Relaxed structures: Fm-3m Al(111) on P63/mmc V2GaC(0001)

1 cell of Al(111) on 1 of V2GaC(0001), with [01-1] along [11-20]; the film is strained by +3.5% and +3.5% in the plane and −2.6% along its normal. The learned potential PET-MAD placed the film on the substrate, for up to three pairs of terminations. DFT then relaxed up to 6 Å on each side of the interface, with the rest of the substrate held and the rest of the film rigid, and the same atoms of each slab alone.

The interface (Al6C2Ga2V4), relaxed in r2SCAN+rVV10:
14
Lattice="2.912 0 0 -1.456 2.5219 0 0 0 38.4" pbc="T T F"
Ga 0.001 1.687 7.208
V 1.456 0.843 9.293
C -0.002 0.003 10.394
V -0.001 1.684 11.496
Ga 1.456 0.842 13.579
V -0.006 1.687 15.669
C 2.908 0.004 16.775
V 1.451 0.845 17.871
Al 0.008 1.679 20.004
Al -1.448 2.519 22.296
Al 1.475 0.832 24.532
Al 0.019 1.673 26.768
Al -1.435 2.513 28.999
Al 1.478 0.827 31.267

The strained slab of Fm-3m Al(111) alone (Al6), relaxed in r2SCAN+rVV10:
6
Lattice="2.912 0 0 -1.456 2.5219 0 0 0 25.6" pbc="T T F"
Al -0.001 1.675 7.183
Al -1.452 2.52 9.451
Al 1.458 0.841 11.681
Al 0.002 1.682 13.918
Al 0.005 0.001 16.148
Al 1.462 0.836 18.417
